Relaxed surfaces of Cs2Ba4NiZn4Si29 (I-4)

Miller indices refer to the conventional cell with roughly a = 10.6 Å, c = 15.1 Å. A slab's termination, or an adsorbate's site, needn't be the most stable one. Unless it was free, the lattice is the bulk crystal's, which may come from another functional.

A (101) slab (8 Ba, 4 Cs, 2 Ni, 58 Si and 8 Zn atoms), relaxed in r2SCAN with the first 40 atoms held:
80
Lattice="10.6681 0 0 -5.334 9.206 0 0 0 32.682" pbc="T T F"
Zn 7.387 1.88 12.45
Si 5.324 0.614 12.543
Si 3.269 1.857 12.517
Ba 0.005 3.058 12.467
Si 5.348 5.497 12.495
Si 3.252 4.261 12.597
Si 7.404 4.294 12.573
Ba -2.624 7.716 12.565
Ba 2.624 7.721 12.557
Si 0 0 13.618
Si 0.007 6.052 13.744
Si 2.001 1.144 14.435
Si 8.667 1.147 14.43
Si 5.331 6.901 14.435
Si -2.033 4.974 14.6
Si 1.994 4.956 14.602
Si 0.01 8.392 14.552
Si 1.233 3.002 15.735
Si 2.065 8.775 15.734
Si -1.233 2.986 15.759
Cs 5.334 3.058 15.792
Si -3.36 6.599 15.776
Zn 3.292 6.607 15.797
Zn -2.053 8.72 15.778
Ba 5.329 9.123 16.885
Si 3.264 0.424 18.017
Si 7.416 0.436 17.978
Si 2.033 2.561 17.994
Si 8.674 2.557 17.976
Cs 0 6.115 17.966
Si 4.102 6.21 18.045
Si 6.566 6.221 18.029
Si 3.36 4.206 19.142
Zn 7.376 4.229 19.143
Si 5.32 0.745 19.18
Si -0.007 2.107 19.293
Si 3.404 8.148 19.419
Si -3.404 8.156 19.408
Si 5.337 3.038 19.868
Ni 5.334 9.173 20.14
Ba 0.075 6.187 8.116
Cs 5.334 2.972 9.321
Si 2.07 8.703 9.345
Si -1.177 3.176 9.438
Si 1.154 3.252 9.428
Si 3.251 6.653 9.41
Si -2.014 8.684 9.433
Si -3.167 6.697 9.497
Si 8.709 1.139 10.418
Zn 2.022 1.232 10.406
Si 5.331 6.93 10.484
Si 0.044 8.256 10.592
Si -1.945 5.072 10.68
Si 1.954 5.14 10.676
Si 0.02 0.015 11.162
Ni -0.004 6.094 11.418
Ba 5.309 6.04 21.097
Ba 2.687 1.603 21.199
Ba 8.028 1.561 21.19
Si -0.012 3.676 21.185
Si -2.077 4.899 21.241
Zn 2.061 4.922 21.171
Si 2.053 7.33 21.233
Si 0.018 8.555 21.212
Si -2.059 7.303 21.264
Si 5.352 3.033 22.444
Si 5.373 9.125 22.392
Si 5.437 0.745 23.196
Si 0.111 2.248 23.16
Si 3.333 4.153 23.215
Si 7.331 4.203 23.202
Si -3.33 7.988 23.229
Si 3.278 8.048 23.222
Si 4.138 6.087 24.231
Si 6.405 6.098 24.157
Zn 3.218 0.59 24.281
Zn 8.578 2.375 24.257
Si 7.343 0.354 24.503
Si 2.009 2.63 24.463
Cs 0.095 6.063 24.504

A (101) slab (8 Ba, 4 Cs, 2 Ni, 58 Si and 8 Zn atoms), relaxed in r2SCAN with the first 40 atoms held:
80
Lattice="10.6681 0 0 -5.334 9.206 0 0 0 32.6888" pbc="T T F"
Si 5.334 3.025 12.537
Si 5.341 9.076 12.663
Si 3.333 4.172 13.349
Si 5.331 0.72 13.354
Si 7.335 4.168 13.354
Si 0.01 2.211 13.471
Si -3.34 7.981 13.521
Si 3.301 7.999 13.519
Zn 3.292 0.426 14.716
Si 7.308 0.418 14.695
Zn 8.615 2.539 14.697
Si 2.065 2.594 14.653
Si 4.101 6.011 14.678
Si 6.567 6.027 14.654
Cs 0 6.082 14.711
Ba 5.329 2.942 15.804
Si 6.566 0.04 16.948
Si 8.598 3.448 16.936
Si 2.082 3.46 16.897
Si 3.34 5.582 16.895
Si 7.367 5.586 16.913
Cs 5.334 9.14 16.885
Si 4.102 0.028 16.964
Si -0.014 3.77 18.099
Si -1.974 7.231 18.061
Zn 2.042 7.253 18.062
Si 5.327 5.131 18.212
Si 3.404 1.966 18.338
Si 7.264 1.974 18.327
Si 0.003 6.063 18.787
Ni 5.334 2.992 19.059
Si 0.014 2.341 20.108
Zn -3.281 7.93 20.064
Si 3.269 7.906 20.131
Ba 0.005 9.107 20.081
Si 2.07 1.137 20.187
Si 8.586 1.104 20.211
Ba 2.71 4.559 20.179
Ba 7.958 4.565 20.171
Si 5.324 6.664 20.157
Cs 0.014 5.967 8.164
Si 7.488 0.527 8.448
Si 3.237 0.559 8.442
Si 2.072 2.521 8.384
Si 8.606 2.494 8.442
Si 4.134 6.266 8.437
Si 6.419 6.33 8.479
Zn 7.344 4.294 9.349
Si 5.352 0.765 9.432
Si 0.01 1.946 9.445
Si 3.391 4.196 9.372
Si 3.311 8.102 9.644
Si -3.348 8.182 9.609
Si 5.369 3.055 10.08
Ni 5.326 9.006 10.313
Si -0.02 3.58 11.395
Si -2.067 4.875 11.414
Zn 2.028 4.881 11.363
Si 0 8.524 11.426
Ba 5.298 6.061 11.542
Si -2.068 7.277 11.514
Si 2.027 7.29 11.521
Ba 2.615 1.525 11.551
Ba 8.055 1.497 11.581
Si 5.341 2.915 21.341
Si 0.006 6.039 21.251
Si 0.061 3.751 22.085
Si -2.01 7.163 22.099
Si 1.976 7.218 22.083
Si 7.304 1.763 22.192
Si 3.27 1.872 22.213
Si 5.423 5.233 22.168
Zn 8.496 3.596 23.164
Zn 3.204 5.339 23.179
Si 1.08 9.067 23.202
Si -1.238 9.076 23.251
Cs 5.42 9.053 23.347
Si 1.898 3.33 23.532
Si 7.352 5.703 23.487
Ba -0.134 6.015 24.527

A (110) slab (8 Ba, 4 Cs, 2 Ni, 58 Si and 8 Zn atoms), relaxed in r2SCAN with the first 34 atoms held:
80
Lattice="10.6396 0 0 0.057 10.6395 0 0 0 30.9708" pbc="T T F"
Si 3.383 3.192 12.514
Si 7.351 3.23 12.481
Si 3.341 7.387 12.517
Si 7.323 7.457 12.501
Si 0.032 1.266 13.314
Ni 5.32 0 13.379
Cs 0.028 5.32 13.379
Si 4.082 5.294 13.443
Zn 6.573 5.331 13.387
Zn 10.678 9.415 13.371
Si 2.138 1.954 14.243
Si 8.583 2.018 14.24
Si 2.136 8.625 14.276
Si 8.549 8.676 14.257
Si 7.168 0.07 14.748
Si 3.522 10.562 14.738
Ba 5.274 2.672 15.237
Ba 5.418 7.963 15.231
Si 3.352 5.317 15.738
Si 7.341 5.319 15.733
Si 8.594 7.314 16.235
Zn 2.076 3.272 16.274
Si 8.564 3.337 16.289
Si 2.147 7.317 16.269
Si 4.095 0.01 17.116
Si 6.561 0.025 17.097
Cs 0 0 17.151
Si 10.636 4.079 17.204
Si 5.348 5.32 17.151
Si 10.665 6.545 17.185
Si 7.314 2.093 18.012
Si 3.368 8.532 18.032
Zn 7.414 8.581 18.027
Si 3.337 2.085 18.066
Si 8.66 0.037 8.169
Si 2.101 0.025 8.395
Si 3.287 1.909 8.844
Si 7.504 1.826 8.904
Si 3.229 8.704 8.903
Zn 7.483 8.755 8.861
Si 10.631 0.068 9.44
Cs 5.295 5.259 9.582
Si 5.359 1.147 9.653
Si 5.303 9.347 9.7
Si 1.162 5.313 9.919
Si 9.578 5.344 9.983
Zn 2.087 3.232 10.425
Si 8.68 3.2 10.487
Si 1.973 7.448 10.471
Si 8.682 7.421 10.509
Si 0.034 1.994 10.947
Si 10.65 8.719 10.886
Ba 2.594 0.017 11.602
Ba 8.103 10.61 11.616
Si 5.412 1.855 12.019
Si 5.309 8.763 12.024
Si 5.341 3.322 18.578
Si 5.361 7.323 18.571
Ba 2.724 5.269 18.983
Ba 7.964 5.363 18.986
Si 10.599 3.512 19.596
Si 0.089 7.154 19.597
Si 8.655 2.059 20.061
Si 1.993 2.197 20.087
Si 2.086 8.465 20.053
Si 8.73 8.523 20.084
Zn 1.203 10.636 20.539
Si 5.362 6.613 20.881
Zn 5.329 4.075 20.984
Ni 10.637 5.34 21.002
Si 9.45 10.605 20.954
Cs 5.344 0.041 21.1
Si 7.434 3.232 21.812
Si 3.171 3.362 21.842
Si 7.497 7.224 21.785
Si 3.288 7.326 21.812
Si 8.686 5.169 22.002
Si 1.974 5.349 21.96
Ba 10.634 2.572 22.75
Ba 10.584 7.985 22.766
